Relaxed point defects in CdMg15O16 (Im-3m)

Each is one defect in a periodic cell, named by the atoms that it adds and removes. Nearby atoms may have rearranged, and its site needn't be the most stable one. Unless it was free, the lattice is the bulk crystal's, which may come from another functional.

Cd in place of one O atom (Cd5Mg60O63, charge -1, atomic moments summing to 1.8 μB), loosely relaxed in r2SCAN:
128
Lattice="-8.4937 -8.4937 0 -8.4937 0 -8.4937 0 -8.4937 -8.4937" pbc="T T T"
O -12.731 -12.721 -14.983
Mg -16.966 -14.866 -14.866
O -10.622 -10.625 -14.865
O -14.854 -14.756 -14.754
Mg -10.639 -8.498 -14.815
O -8.569 -8.497 -14.64
Mg -6.394 -8.498 -14.597
O -12.733 -10.509 -12.77
Mg -12.705 -8.5 -12.767
O -12.73 -14.984 -12.72
O -14.983 -12.745 -12.745
Cd -12.739 -12.747 -12.746
O -10.501 -12.746 -12.745
Mg -10.594 -10.61 -12.744
O -8.497 -10.628 -12.721
Mg -6.39 -10.639 -12.714
O -10.619 -8.5 -12.736
Mg -8.526 -8.498 -12.701
O -6.364 -8.498 -12.661
Mg -10.594 -6.388 -12.745
O -8.496 -6.369 -12.723
Mg -6.39 -6.359 -12.715
O -14.855 -10.736 -10.735
O -12.649 -8.499 -10.7
Mg -10.609 -8.498 -10.668
O -8.489 -8.498 -10.726
O -10.623 -14.866 -10.624
Mg -10.595 -12.745 -10.608
O -8.497 -12.722 -10.627
Mg -6.39 -12.715 -10.638
Mg -16.966 -10.625 -10.625
Mg -12.762 -10.59 -10.589
O -10.603 -10.625 -10.624
Mg -8.498 -10.643 -10.642
O -6.368 -10.614 -10.614
Mg -4.234 -10.603 -10.603
Mg -6.339 -8.498 -10.631
O -4.242 -8.5 -10.618
Mg -12.759 -6.407 -10.591
O -10.603 -6.372 -10.625
Mg -8.499 -6.353 -10.643
O -6.369 -6.383 -10.614
Mg -4.234 -6.396 -10.602
Mg -10.593 -4.252 -10.61
O -8.497 -4.274 -10.628
Mg -6.39 -4.282 -10.638
O -12.733 -12.771 -10.508
Mg -10.639 -14.816 -8.498
O -8.568 -14.641 -8.497
Mg -6.392 -14.596 -8.498
Mg -12.705 -12.768 -8.499
O -10.62 -12.736 -8.499
Mg -8.526 -12.702 -8.498
O -6.363 -12.661 -8.498
O -12.651 -10.7 -8.499
Mg -10.609 -10.668 -8.498
O -8.488 -10.726 -8.497
Mg -6.338 -10.631 -8.498
O -4.241 -10.619 -8.499
Cd -14.804 -8.505 -8.5
Mg -12.492 -8.496 -8.498
O -10.622 -8.498 -8.498
Cd -8.445 -8.498 -8.498
O -6.236 -8.499 -8.498
Mg -4.254 -8.499 -8.498
O -2.315 -8.497 -8.498
Cd -0.225 -8.5 -8.498
Mg -6.339 -6.364 -8.498
O -4.244 -6.379 -8.498
O -12.647 -6.297 -8.499
Mg -10.608 -6.329 -8.498
O -8.49 -6.27 -8.498
O -10.619 -4.26 -8.499
Mg -8.525 -4.295 -8.498
O -6.365 -4.334 -8.498
Mg -12.704 -4.231 -8.499
O -8.569 -2.358 -8.498
Mg -6.394 -2.399 -8.497
Mg -10.639 -2.181 -8.498
O -4.238 -4.277 -6.49
Mg -10.594 -12.745 -6.388
O -8.496 -12.723 -6.369
Mg -6.39 -12.715 -6.358
Mg -12.761 -10.59 -6.408
O -10.603 -10.625 -6.371
Mg -8.498 -10.644 -6.353
O -6.368 -10.615 -6.382
Mg -4.234 -10.603 -6.395
Mg -6.339 -8.498 -6.364
O -4.243 -8.499 -6.378
Mg -12.76 -6.407 -6.406
O -10.603 -6.371 -6.37
Mg -8.499 -6.353 -6.352
O -6.369 -6.383 -6.382
Mg -4.234 -6.396 -6.395
O -2.13 -6.372 -6.372
Mg -10.594 -4.252 -6.387
O -8.496 -4.274 -6.368
Mg -6.39 -4.282 -6.358
Mg -8.474 -2.131 -6.371
O -12.648 -8.499 -6.297
Mg -10.609 -8.498 -6.328
O -8.489 -8.498 -6.269
O -6.362 -2.241 -6.262
Mg -10.594 -10.61 -4.251
O -8.497 -10.628 -4.273
Mg -6.39 -10.639 -4.281
O -10.619 -8.5 -4.259
Mg -8.526 -8.498 -4.294
O -6.364 -8.498 -4.334
O -4.237 -6.49 -4.276
Mg -10.594 -6.388 -4.25
O -8.496 -6.369 -4.273
Mg -6.39 -6.358 -4.282
Mg -8.498 -4.252 -4.251
O -6.489 -4.251 -4.251
Cd -4.245 -4.253 -4.253
O -2.007 -4.253 -4.252
Mg -0.004 -4.252 -4.251
Mg -12.705 -8.5 -4.23
O -4.24 -2.016 -4.228
O -8.569 -8.498 -2.356
Mg -6.393 -8.497 -2.398
Mg -10.639 -8.499 -2.18
O -6.36 -6.263 -2.241
Mg -8.473 -6.372 -2.129
O -2.128 -2.131 -2.131
O -4.238 -4.228 -2.016
